Relaxed crystal structures

MgZn2S3 (Cmc21), relaxed in r2SCANh:
{"group": "Cmc2_1", "cell": {"a": 11.644, "b": 6.723, "c": 6.314}, "sites": [["Mg", "4a", 0, 0.1703, 0], ["Zn", "8b", 0.1685, 0.3349, 0.4985], ["S", "4a", 0, 0.1776, 0.6127], ["S", "8b", 0.1725, 0.3392, 0.1274]]}

PbMg7Zn16S24 (Pm), relaxed in r2SCANh:
{"group": "Pm", "cell": {"a": 9.274, "b": 11.719, "c": 9.28, "beta": 93.69}, "sites": [["Pb", "1a", 0, 0, 0], ["Mg", "1a", 0.0895, 0, 0.4313], ["Mg", "1a", 0.5067, 0, 0.5013], ["Mg", "1a", 0.5711, 0, 0.9136], ["Mg", "1b", 0.2526, 0.5, 0.749], ["Mg", "1b", 0.3323, 0.5, 0.1668], ["Mg", "1b", 0.7553, 0.5, 0.2478], ["Mg", "1b", 0.8344, 0.5, 0.6708], ["Zn", "2c", 0.0002, 0.3343, 0.0005], ["Zn", "2c", 0.0846, 0.3325, 0.4152], ["Zn", "2c", 0.2524, 0.1744, 0.7471], ["Zn", "2c", 0.3435, 0.1714, 0.171], ["Zn", "2c", 0.4989, 0.337, 0.5002], ["Zn", "2c", 0.5862, 0.3321, 0.916], ["Zn", "2c", 0.7475, 0.1711, 0.2538], ["Zn", "2c", 0.8295, 0.1723, 0.6579], ["S", "1a", 0.3135, 0, 0.3003], ["S", "1a", 0.3752, 0, 0.7243], ["S", "1a", 0.7839, 0, 0.773], ["S", "1a", 0.8751, 0, 0.2657], ["S", "1b", 0.0631, 0.5, 0.5514], ["S", "1b", 0.135, 0.5, 0.978], ["S", "1b", 0.564, 0.5, 0.0521], ["S", "1b", 0.6404, 0.5, 0.478], ["S", "2c", 0.0612, 0.1759, 0.5695], ["S", "2c", 0.1714, 0.1919, 0.9776], ["S", "2c", 0.3121, 0.3301, 0.3187], ["S", "2c", 0.4051, 0.3311, 0.7268], ["S", "2c", 0.5665, 0.1716, 0.0655], ["S", "2c", 0.6438, 0.1779, 0.4753], ["S", "2c", 0.813, 0.327, 0.8175], ["S", "2c", 0.9022, 0.327, 0.2271]]}

Mg7Zn16GeS24 (Pm), relaxed in r2SCANh:
{"group": "Pm", "cell": {"a": 9.245, "b": 11.683, "c": 9.249, "beta": 93.86}, "sites": [["Mg", "1a", 0, 0, 0], ["Mg", "1a", 0.0789, 0, 0.4213], ["Mg", "1a", 0.4977, 0, 0.5014], ["Mg", "1a", 0.5782, 0, 0.9201], ["Mg", "1b", 0.3296, 0.5, 0.175], ["Mg", "1b", 0.7485, 0.5, 0.2495], ["Mg", "1b", 0.8263, 0.5, 0.6702], ["Zn", "2c", 0.0795, 0.33, 0.4155], ["Zn", "2c", 0.2445, 0.1669, 0.7523], ["Zn", "2c", 0.3303, 0.168, 0.1672], ["Zn", "2c", 0.498, 0.3293, 0.4991], ["Zn", "2c", 0.583, 0.3298, 0.9186], ["Zn", "2c", 0.7452, 0.166, 0.2525], ["Zn", "2c", 0.8304, 0.168, 0.6676], ["Zn", "2c", 0.9925, 0.3294, 0.0053], ["Ge", "1b", 0.2518, 0.5, 0.7558], ["S", "1a", 0.3082, 0, 0.303], ["S", "1a", 0.3802, 0, 0.7308], ["S", "1a", 0.8087, 0, 0.8035], ["S", "1a", 0.8832, 0, 0.2295], ["S", "1b", 0.0529, 0.5, 0.5466], ["S", "1b", 0.1217, 0.5, 0.999], ["S", "1b", 0.5566, 0.5, 0.0508], ["S", "1b", 0.6294, 0.5, 0.4789], ["S", "2c", 0.0572, 0.1724, 0.5689], ["S", "2c", 0.1468, 0.1729, 0.9793], ["S", "2c", 0.3074, 0.3262, 0.3194], ["S", "2c", 0.4061, 0.3172, 0.7267], ["S", "2c", 0.5574, 0.1715, 0.0696], ["S", "2c", 0.6483, 0.1703, 0.4787], ["S", "2c", 0.8087, 0.3275, 0.8184], ["S", "2c", 0.8933, 0.3255, 0.2308]]}

Mg7CdZn16S24 (Pm), relaxed in r2SCANh:
{"group": "Pm", "cell": {"a": 9.237, "b": 11.653, "c": 9.239, "beta": 93.59}, "sites": [["Mg", "1a", 0, 0, 0], ["Mg", "1a", 0.0794, 0, 0.4197], ["Mg", "1a", 0.4993, 0, 0.4997], ["Mg", "1a", 0.5792, 0, 0.9204], ["Mg", "1b", 0.249, 0.5, 0.7468], ["Mg", "1b", 0.7517, 0.5, 0.2512], ["Mg", "1b", 0.8296, 0.5, 0.6701], ["Cd", "1b", 0.3291, 0.5, 0.1688], ["Zn", "2c", 0.0803, 0.3304, 0.4171], ["Zn", "2c", 0.2462, 0.1683, 0.7518], ["Zn", "2c", 0.3313, 0.1677, 0.1664], ["Zn", "2c", 0.4977, 0.3309, 0.5035], ["Zn", "2c", 0.5819, 0.3306, 0.9157], ["Zn", "2c", 0.7462, 0.1683, 0.2515], ["Zn", "2c", 0.8313, 0.1673, 0.6664], ["Zn", "2c", 0.9945, 0.3304, 0.0005], ["S", "1a", 0.3096, 0, 0.3025], ["S", "1a", 0.3824, 0, 0.7302], ["S", "1a", 0.8095, 0, 0.8035], ["S", "1a", 0.8822, 0, 0.2299], ["S", "1b", 0.0587, 0.5, 0.5504], ["S", "1b", 0.1253, 0.5, 0.9728], ["S", "1b", 0.5678, 0.5, 0.0493], ["S", "1b", 0.6318, 0.5, 0.4801], ["S", "2c", 0.0585, 0.1716, 0.5689], ["S", "2c", 0.148, 0.1725, 0.9792], ["S", "2c", 0.3085, 0.3228, 0.3228], ["S", "2c", 0.3976, 0.3275, 0.7298], ["S", "2c", 0.5586, 0.1725, 0.0684], ["S", "2c", 0.6484, 0.1718, 0.479], ["S", "2c", 0.8083, 0.3265, 0.8165], ["S", "2c", 0.8983, 0.327, 0.2288]]}

BaMg8Zn15S24 (P1), relaxed in r2SCANh:
{"group": "P1", "cell": {"a": 9.301, "b": 11.782, "c": 9.331, "alpha": 89.99, "beta": 93.76, "gamma": 89.97}, "sites": [["Mg", "1a", 0.9151, 0, 0.0854], ["Mg", "1a", 0.8358, -0.0037, 0.6906], ["Mg", "1a", 0.6753, 0.5056, 0.3522], ["Mg", "1a", 0.5936, 0.5169, 0.9301], ["Mg", "1a", 0.4414, -0.0007, 0.6096], ["Mg", "1a", 0.3532, -0.0045, 0.1772], ["Mg", "1a", 0.1752, 0.5057, 0.8517], ["Mg", "1a", 0.0942, 0.5138, 0.4302], ["Ba", "1a", 0.089, 0.1768, 0.4518], ["Zn", "1a", 0.1772, 0.8344, 0.848], ["Zn", "1a", 0.0969, 0.8328, 0.4313], ["Zn", "1a", 0.1778, 0.1729, 0.8686], ["Zn", "1a", 0.8456, 0.6725, 0.6812], ["Zn", "1a", 0.9167, 0.3412, 0.0874], ["Zn", "1a", 0.833, 0.3396, 0.694], ["Zn", "1a", 0.9299, 0.6739, 0.1009], ["Zn", "1a", 0.5841, 0.1764, 0.9328], ["Zn", "1a", 0.6812, 0.8353, 0.3488], ["Zn", "1a", 0.5887, 0.829, 0.9336], ["Zn", "1a", 0.6657, 0.1735, 0.3378], ["Zn", "1a", 0.3425, 0.6733, 0.1842], ["Zn", "1a", 0.4388, 0.3439, 0.6026], ["Zn", "1a", 0.3469, 0.3475, 0.1787], ["Zn", "1a", 0.4269, 0.6732, 0.5961], ["S", "1a", 0.2632, -0.0238, 0.4111], ["S", "1a", 0.6645, 0.0062, 0.4801], ["S", "1a", 0.8715, 0.1753, 0.2099], ["S", "1a", 0.9956, 0.8323, 0.6583], ["S", "1a", 0.9075, 0.834, 0.2491], ["S", "1a", 0.9629, 0.173, 0.7282], ["S", "1a", 0.978, 0.5019, 0.6609], ["S", "1a", 0.4056, 0.5092, 0.7369], ["S", "1a", 0.6561, 0.6776, 0.5008], ["S", "1a", 0.7245, 0.3415, 0.9109], ["S", "1a", 0.6615, 0.3306, 0.4974], ["S", "1a", 0.7518, 0.6801, 0.9085], ["S", "1a", 0.7074, 0.001, 0.9084], ["S", "1a", 0.157, -0.0012, 0.9894], ["S", "1a", 0.3941, 0.1788, 0.7427], ["S", "1a", 0.5006, 0.826, 0.1603], ["S", "1a", 0.4038, 0.8277, 0.7518], ["S", "1a", 0.4786, 0.1785, 0.1563], ["S", "1a", 0.4848, 0.5116, 0.1578], ["S", "1a", 0.9047, 0.5053, 0.234], ["S", "1a", 0.1552, 0.6768, 1.0004], ["S", "1a", 0.2743, 0.3694, 0.4081], ["S", "1a", 0.1527, 0.3379, 1.0054], ["S", "1a", 0.2458, 0.677, 0.4093]]}

CaMg8Zn15S24 (P1), relaxed in r2SCAN:
{"group": "P1", "cell": {"a": 9.278, "b": 11.732, "c": 9.281, "alpha": 90.01, "beta": 93.69, "gamma": 90.01}, "sites": [["Mg", "1a", 0.9151, 0, 0.0854], ["Mg", "1a", 0.8357, -0.0017, 0.6774], ["Mg", "1a", 0.6706, 0.5034, 0.3431], ["Mg", "1a", 0.5909, 0.509, 0.9219], ["Mg", "1a", 0.4296, -0.001, 0.5971], ["Mg", "1a", 0.3461, -0.0031, 0.1689], ["Mg", "1a", 0.1702, 0.5034, 0.8427], ["Mg", "1a", 0.0893, 0.508, 0.4218], ["Ca", "1a", 0.0916, 0.1716, 0.4324], ["Zn", "1a", 0.1724, 0.8332, 0.8392], ["Zn", "1a", 0.0899, 0.8302, 0.4236], ["Zn", "1a", 0.1723, 0.1712, 0.8502], ["Zn", "1a", 0.8394, 0.6711, 0.6733], ["Zn", "1a", 0.9169, 0.3368, 0.0838], ["Zn", "1a", 0.8318, 0.3367, 0.6797], ["Zn", "1a", 0.924, 0.6716, 0.0906], ["Zn", "1a", 0.5827, 0.1729, 0.9234], ["Zn", "1a", 0.6746, 0.8334, 0.3398], ["Zn", "1a", 0.5865, 0.8304, 0.9245], ["Zn", "1a", 0.6658, 0.1715, 0.3343], ["Zn", "1a", 0.3377, 0.6712, 0.1747], ["Zn", "1a", 0.4289, 0.3393, 0.5922], ["Zn", "1a", 0.3407, 0.3409, 0.1709], ["Zn", "1a", 0.4226, 0.6711, 0.5887], ["S", "1a", 0.2434, -0.0158, 0.4014], ["S", "1a", 0.6552, 0.0031, 0.4726], ["S", "1a", 0.8827, 0.1744, 0.2214], ["S", "1a", 0.9903, 0.8299, 0.6506], ["S", "1a", 0.9014, 0.8304, 0.2412], ["S", "1a", 0.9736, 0.1737, 0.6839], ["S", "1a", 0.9724, 0.5019, 0.6526], ["S", "1a", 0.4012, 0.5054, 0.7273], ["S", "1a", 0.6506, 0.6756, 0.4919], ["S", "1a", 0.7293, 0.3345, 0.902], ["S", "1a", 0.6526, 0.3297, 0.4897], ["S", "1a", 0.7438, 0.677, 0.9005], ["S", "1a", 0.7128, 0.0013, 0.9017], ["S", "1a", 0.1512, -0.0003, 0.9776], ["S", "1a", 0.3942, 0.1762, 0.7368], ["S", "1a", 0.4935, 0.8262, 0.1512], ["S", "1a", 0.3997, 0.8275, 0.7428], ["S", "1a", 0.4811, 0.1761, 0.1491], ["S", "1a", 0.4771, 0.5067, 0.1504], ["S", "1a", 0.9, 0.5033, 0.2244], ["S", "1a", 0.1502, 0.6752, 0.9916], ["S", "1a", 0.256, 0.3516, 0.3999], ["S", "1a", 0.1486, 0.3331, 0.9938], ["S", "1a", 0.241, 0.6743, 0.4012]]}

Mg7Zn16BeS24 (Pm), relaxed in r2SCANh:
{"group": "Pm", "cell": {"a": 9.167, "b": 11.557, "c": 9.174, "beta": 93.49}, "sites": [["Mg", "1a", 0, 0, 0], ["Mg", "1a", 0.0787, 0, 0.42], ["Mg", "1a", 0.4977, 0, 0.5002], ["Mg", "1a", 0.5784, 0, 0.9189], ["Mg", "1b", 0.2512, 0.5, 0.751], ["Mg", "1b", 0.3393, 0.5, 0.1738], ["Mg", "1b", 0.8263, 0.5, 0.6606], ["Zn", "2c", 0.0741, 0.3358, 0.4129], ["Zn", "2c", 0.2463, 0.1727, 0.7513], ["Zn", "2c", 0.3297, 0.1695, 0.1659], ["Zn", "2c", 0.4999, 0.3347, 0.497], ["Zn", "2c", 0.5859, 0.3348, 0.9216], ["Zn", "2c", 0.7457, 0.1732, 0.2515], ["Zn", "2c", 0.8319, 0.1692, 0.667], ["Zn", "2c", 0.993, 0.3374, 0.0058], ["Be", "1b", 0.7475, 0.5, 0.2466], ["S", "1a", 0.3089, 0, 0.3014], ["S", "1a", 0.3785, 0, 0.7309], ["S", "1a", 0.8098, 0, 0.8025], ["S", "1a", 0.8807, 0, 0.23], ["S", "1b", 0.0619, 0.5, 0.5563], ["S", "1b", 0.1402, 0.5, 0.9842], ["S", "1b", 0.58, 0.5, 0.0709], ["S", "1b", 0.6431, 0.5, 0.4535], ["S", "2c", 0.0586, 0.1746, 0.5655], ["S", "2c", 0.1441, 0.1758, 0.9799], ["S", "2c", 0.3057, 0.3279, 0.3192], ["S", "2c", 0.4046, 0.3308, 0.7294], ["S", "2c", 0.5582, 0.1728, 0.0676], ["S", "2c", 0.6476, 0.1723, 0.4795], ["S", "2c", 0.8101, 0.3305, 0.8165], ["S", "2c", 0.882, 0.3456, 0.2307]]}

Mg7HgZn16S24 (Pm), relaxed in r2SCANh:
{"group": "Pm", "cell": {"a": 9.238, "b": 11.66, "c": 9.24, "beta": 93.55}, "sites": [["Mg", "1a", 0, 0, 0], ["Mg", "1a", 0.0793, 0, 0.4196], ["Mg", "1a", 0.4991, 0, 0.4997], ["Mg", "1a", 0.5792, 0, 0.9204], ["Mg", "1b", 0.2492, 0.5, 0.7464], ["Mg", "1b", 0.7516, 0.5, 0.2517], ["Mg", "1b", 0.8299, 0.5, 0.6706], ["Hg", "1b", 0.328, 0.5, 0.1675], ["Zn", "2c", 0.0801, 0.3305, 0.4171], ["Zn", "2c", 0.2461, 0.1682, 0.7519], ["Zn", "2c", 0.3314, 0.1677, 0.1662], ["Zn", "2c", 0.4982, 0.3311, 0.5038], ["Zn", "2c", 0.5816, 0.3303, 0.9155], ["Zn", "2c", 0.7462, 0.1683, 0.2516], ["Zn", "2c", 0.8313, 0.1671, 0.6663], ["Zn", "2c", 0.9939, 0.3299, 0.0006], ["S", "1a", 0.3096, 0, 0.3025], ["S", "1a", 0.3823, 0, 0.7303], ["S", "1a", 0.8095, 0, 0.8036], ["S", "1a", 0.8821, 0, 0.2299], ["S", "1b", 0.0589, 0.5, 0.5502], ["S", "1b", 0.1228, 0.5, 0.9707], ["S", "1b", 0.5695, 0.5, 0.0484], ["S", "1b", 0.6322, 0.5, 0.4808], ["S", "2c", 0.0585, 0.1716, 0.5689], ["S", "2c", 0.148, 0.1725, 0.9793], ["S", "2c", 0.3086, 0.322, 0.3236], ["S", "2c", 0.3974, 0.3274, 0.7299], ["S", "2c", 0.5587, 0.1725, 0.0684], ["S", "2c", 0.6484, 0.1717, 0.4791], ["S", "2c", 0.8081, 0.3262, 0.8163], ["S", "2c", 0.8982, 0.3269, 0.2289]]}

SrMg8Zn15S24 (P1), relaxed in r2SCANh:
{"group": "P1", "cell": {"a": 9.29, "b": 11.765, "c": 9.3, "alpha": 90.01, "beta": 93.79, "gamma": 90.01}, "sites": [["Mg", "1a", 0.9151, 0, 0.0854], ["Mg", "1a", 0.8354, -0.0031, 0.6831], ["Mg", "1a", 0.6727, 0.5043, 0.3465], ["Mg", "1a", 0.5926, 0.5123, 0.9252], ["Mg", "1a", 0.4358, -0.0018, 0.6023], ["Mg", "1a", 0.3501, -0.0043, 0.1713], ["Mg", "1a", 0.1726, 0.5042, 0.8462], ["Mg", "1a", 0.0909, 0.5106, 0.4249], ["Sr", "1a", 0.0947, 0.1728, 0.4425], ["Zn", "1a", 0.1746, 0.8335, 0.8426], ["Zn", "1a", 0.0931, 0.8306, 0.4263], ["Zn", "1a", 0.1742, 0.1717, 0.8583], ["Zn", "1a", 0.8424, 0.6715, 0.6761], ["Zn", "1a", 0.9168, 0.3384, 0.0853], ["Zn", "1a", 0.8319, 0.3382, 0.6856], ["Zn", "1a", 0.9267, 0.6725, 0.0945], ["Zn", "1a", 0.5828, 0.1742, 0.9264], ["Zn", "1a", 0.6776, 0.834, 0.3433], ["Zn", "1a", 0.5878, 0.8294, 0.9281], ["Zn", "1a", 0.6662, 0.1722, 0.3354], ["Zn", "1a", 0.3399, 0.6718, 0.1785], ["Zn", "1a", 0.4335, 0.3418, 0.5961], ["Zn", "1a", 0.344, 0.3439, 0.1732], ["Zn", "1a", 0.4245, 0.6717, 0.5916], ["S", "1a", 0.2545, -0.0219, 0.4045], ["S", "1a", 0.6596, 0.0042, 0.4754], ["S", "1a", 0.8789, 0.1746, 0.217], ["S", "1a", 0.9926, 0.8309, 0.6533], ["S", "1a", 0.9041, 0.8318, 0.244], ["S", "1a", 0.9676, 0.1731, 0.7035], ["S", "1a", 0.975, 0.5018, 0.6557], ["S", "1a", 0.4033, 0.5069, 0.7315], ["S", "1a", 0.653, 0.6762, 0.4952], ["S", "1a", 0.7268, 0.3373, 0.9056], ["S", "1a", 0.6563, 0.3302, 0.4923], ["S", "1a", 0.7475, 0.6781, 0.9032], ["S", "1a", 0.7103, 0.001, 0.9044], ["S", "1a", 0.1537, -0.0009, 0.9825], ["S", "1a", 0.3931, 0.1769, 0.7376], ["S", "1a", 0.4968, 0.8256, 0.1545], ["S", "1a", 0.4016, 0.8273, 0.7464], ["S", "1a", 0.48, 0.1769, 0.1515], ["S", "1a", 0.4809, 0.5089, 0.1528], ["S", "1a", 0.9017, 0.5041, 0.2279], ["S", "1a", 0.1524, 0.6757, 0.9948], ["S", "1a", 0.2647, 0.3611, 0.4023], ["S", "1a", 0.1504, 0.3352, 0.9982], ["S", "1a", 0.243, 0.6748, 0.4043]]}

Mg7Zn16SnS24 (Pm), relaxed in r2SCANh:
{"group": "Pm", "cell": {"a": 9.263, "b": 11.67, "c": 9.271, "beta": 93.18}, "sites": [["Mg", "1a", 0, 0, 0], ["Mg", "1a", 0.074, 0, 0.421], ["Mg", "1a", 0.4937, 0, 0.4984], ["Mg", "1a", 0.5773, 0, 0.9185], ["Mg", "1b", 0.2401, 0.5, 0.7281], ["Mg", "1b", 0.7581, 0.5, 0.2648], ["Mg", "1b", 0.8549, 0.5, 0.6978], ["Zn", "2c", 0.0814, 0.3265, 0.4117], ["Zn", "2c", 0.2433, 0.1686, 0.7527], ["Zn", "2c", 0.3293, 0.1673, 0.1687], ["Zn", "2c", 0.5076, 0.3335, 0.5137], ["Zn", "2c", 0.5731, 0.3307, 0.9205], ["Zn", "2c", 0.7439, 0.1679, 0.2499], ["Zn", "2c", 0.8265, 0.164, 0.663], ["Zn", "2c", 0.9802, 0.3254, 0.9923], ["Sn", "1b", 0.3055, 0.5, 0.1542], ["S", "1a", 0.3038, 0, 0.3036], ["S", "1a", 0.3795, 0, 0.7307], ["S", "1a", 0.8097, 0, 0.8046], ["S", "1a", 0.8805, 0, 0.2293], ["S", "1b", 0.0559, 0.5, 0.5306], ["S", "1b", 0.067, 0.5, 0.9124], ["S", "1b", 0.5717, 0.5, 0.0615], ["S", "1b", 0.6448, 0.5, 0.497], ["S", "2c", 0.0565, 0.1723, 0.5696], ["S", "2c", 0.1465, 0.1743, 0.9812], ["S", "2c", 0.3179, 0.3214, 0.3313], ["S", "2c", 0.3926, 0.3292, 0.7332], ["S", "2c", 0.5549, 0.1707, 0.0698], ["S", "2c", 0.6463, 0.1697, 0.4772], ["S", "2c", 0.7921, 0.3175, 0.8144], ["S", "2c", 0.8985, 0.325, 0.2261]]}

Mg7Zn16GeS24 (Pm), no spin, relaxed in r2SCANh:
{"group": "Pm", "cell": {"a": 9.248, "b": 11.684, "c": 9.245, "beta": 93.85}, "sites": [["Mg", "1a", 0, 0, 0], ["Mg", "1a", 0.0801, 0, 0.4188], ["Mg", "1a", 0.4989, 0, 0.4993], ["Mg", "1a", 0.5787, 0, 0.9211], ["Mg", "1b", 0.2489, 0.5, 0.7472], ["Mg", "1b", 0.7538, 0.5, 0.2507], ["Mg", "1b", 0.8283, 0.5, 0.6696], ["Zn", "2c", 0.0778, 0.3293, 0.419], ["Zn", "2c", 0.2463, 0.168, 0.7515], ["Zn", "2c", 0.331, 0.1669, 0.1656], ["Zn", "2c", 0.4974, 0.3298, 0.5041], ["Zn", "2c", 0.584, 0.3295, 0.9136], ["Zn", "2c", 0.7459, 0.168, 0.2514], ["Zn", "2c", 0.8313, 0.166, 0.6663], ["Zn", "2c", 0.9943, 0.33, 1.0005], ["Ge", "1b", 0.3344, 0.5, 0.1729], ["S", "1a", 0.3095, 0, 0.3013], ["S", "1a", 0.3822, 0, 0.7297], ["S", "1a", 0.8082, 0, 0.8042], ["S", "1a", 0.8818, 0, 0.2293], ["S", "1b", 0.0577, 0.5, 0.5504], ["S", "1b", 0.1253, 0.5, 0.9738], ["S", "1b", 0.5775, 0.5, 0.0429], ["S", "1b", 0.6295, 0.5, 0.4777], ["S", "2c", 0.0574, 0.1703, 0.5694], ["S", "2c", 0.1477, 0.1724, 0.9783], ["S", "2c", 0.3055, 0.3171, 0.3272], ["S", "2c", 0.3971, 0.3275, 0.7298], ["S", "2c", 0.558, 0.1729, 0.0679], ["S", "2c", 0.6483, 0.1715, 0.4785], ["S", "2c", 0.8095, 0.3256, 0.8144], ["S", "2c", 0.8981, 0.3262, 0.2284]]}
